Relaxed structures: MnRh2Sb

In MnRh2Sb, every Rh atom was replaced by Co, Ru or Pt. Each began in the structure of MnRh2Sb, and the atoms and the lattice relaxed within its symmetry.

MnRh2Sb (I4/mmm), spin-polarized, relaxed in PBEsol (VASP):
{"group": "I4/mmm", "cell": {"a": 4.084, "c": 7.13}, "sites": [["Mn", "2a", 0, 0, 0], ["Rh", "4d", 0, 0.5, 0.25], ["Sb", "2b", 0, 0, 0.5]]}

MnRh2Sb (I4/mmm), spin-polarized, relaxed in LDA (GPAW):
{"group": "I4/mmm", "cell": {"a": 4.034, "c": 7.137}, "sites": [["Mn", "2a", 0, 0, 0], ["Rh", "4d", 0, 0.5, 0.25], ["Sb", "2b", 0, 0, 0.5]]}

MnRh2Sb (I4/mmm), spin-polarized, relaxed in OFR2 (VASP):
{"group": "I4/mmm", "cell": {"a": 4.101, "c": 7.129}, "sites": [["Mn", "2a", 0, 0, 0], ["Rh", "4d", 0, 0.5, 0.25], ["Sb", "2b", 0, 0, 0.5]]}

MnRh2Sb (I4/mmm), spin-polarized, relaxed in HSE06 (our DFT code):
{"group": "I4/mmm", "cell": {"a": 4.192, "c": 6.967}, "sites": [["Mn", "2a", 0, 0, 0], ["Rh", "4d", 0, 0.5, 0.25], ["Sb", "2b", 0, 0, 0.5]]}

MnRh2Sb (I4/mmm), spin-polarized, relaxed in optB88-vdW (SIESTA):
{"group": "I4/mmm", "cell": {"a": 4.181, "c": 7.243}, "sites": [["Mn", "2a", 0, 0, 0], ["Rh", "4d", 0, 0.5, 0.25], ["Sb", "2b", 0, 0, 0.5]]}

MnCo2Sb (Fm-3m), spin-polarized, relaxed in PBEsol (VASP):
{"group": "Fm-3m", "cell": {"a": 5.931}, "sites": [["Co", "8c", 0.25, 0.25, 0.25], ["Mn", "4a", 0, 0, 0], ["Sb", "4b", 0, 0, 0.5]]}

MnCo2Sb (Fm-3m), spin-polarized, relaxed in OFR2 (VASP):
{"group": "Fm-3m", "cell": {"a": 5.941}, "sites": [["Co", "8c", 0.25, 0.25, 0.25], ["Mn", "4a", 0, 0, 0], ["Sb", "4b", 0, 0, 0.5]]}

MnCo2Sb (Fm-3m), spin-polarized, relaxed in HSE06 (our DFT code):
{"group": "Fm-3m", "cell": {"a": 5.989}, "sites": [["Co", "8c", 0.25, 0.25, 0.25], ["Mn", "4a", 0, 0, 0], ["Sb", "4b", 0, 0, 0.5]]}

MnRu2Sb (Fm-3m), spin-polarized, relaxed in PBEsol (VASP):
{"group": "Fm-3m", "cell": {"a": 6.161}, "sites": [["Mn", "4a", 0, 0, 0], ["Ru", "8c", 0.25, 0.25, 0.25], ["Sb", "4b", 0, 0, 0.5]]}

MnRu2Sb (Fm-3m), spin-polarized, relaxed in OFR2 (VASP):
{"group": "Fm-3m", "cell": {"a": 6.174}, "sites": [["Mn", "4a", 0, 0, 0], ["Ru", "8c", 0.25, 0.25, 0.25], ["Sb", "4b", 0, 0, 0.5]]}

MnRu2Sb (Fm-3m), spin-polarized, relaxed in HSE06 (our DFT code):
{"group": "Fm-3m", "cell": {"a": 6.2}, "sites": [["Mn", "4a", 0, 0, 0], ["Ru", "8c", 0.25, 0.25, 0.25], ["Sb", "4b", 0, 0, 0.5]]}

MnPt2Sb (I4/mmm), spin-polarized, unstable to distortion according to a learned potential, relaxed in LDA (GPAW):
{"group": "I4/mmm", "cell": {"a": 3.922, "c": 8.113}, "sites": [["Mn", "2a", 0, 0, 0], ["Pt", "4d", 0, 0.5, 0.25], ["Sb", "2b", 0, 0, 0.5]]}

MnPt2Sb (I4/mmm), spin-polarized, unstable to distortion according to a learned potential, relaxed in OFR2 (VASP):
{"group": "I4/mmm", "cell": {"a": 4.026, "c": 8.052}, "sites": [["Mn", "2a", 0, 0, 0], ["Pt", "4d", 0, 0.5, 0.25], ["Sb", "2b", 0, 0, 0.5]]}

MnPt2Sb (I4/mmm), spin-polarized, unstable to distortion according to a learned potential, relaxed in optB88-vdW (SIESTA):
{"group": "I4/mmm", "cell": {"a": 4.097, "c": 8.226}, "sites": [["Mn", "2a", 0, 0, 0], ["Pt", "4d", 0, 0.5, 0.25], ["Sb", "2b", 0, 0, 0.5]]}

MnPt2Sb (I4/mmm), held on the lattice of MnRh2Sb, spin-polarized, relaxed in PBEsol (VASP):
{"group": "I4/mmm", "cell": {"a": 4.084, "c": 7.13}, "sites": [["Mn", "2a", 0, 0, 0], ["Pt", "4d", 0, 0.5, 0.25], ["Sb", "2b", 0, 0, 0.5]]}

MnPt2Sb (I4/mmm), held on the lattice of MnRh2Sb, spin-polarized, relaxed in OFR2 (VASP):
{"group": "I4/mmm", "cell": {"a": 4.101, "c": 7.129}, "sites": [["Mn", "2a", 0, 0, 0], ["Pt", "4d", 0, 0.5, 0.25], ["Sb", "2b", 0, 0, 0.5]]}

MnPt2Sb (I4/mmm), held on the lattice of MnRh2Sb, spin-polarized, relaxed in r2SCAN (our DFT code):
{"group": "I4/mmm", "cell": {"a": 4.159, "c": 7.076}, "sites": [["Mn", "2a", 0, 0, 0], ["Pt", "4d", 0, 0.5, 0.25], ["Sb", "2b", 0, 0, 0.5]]}

MnPt2Sb (I4/mmm), held on the lattice of MnRh2Sb, spin-polarized, relaxed in HSE06 (our DFT code):
{"group": "I4/mmm", "cell": {"a": 4.192, "c": 6.967}, "sites": [["Mn", "2a", 0, 0, 0], ["Pt", "4d", 0, 0.5, 0.25], ["Sb", "2b", 0, 0, 0.5]]}
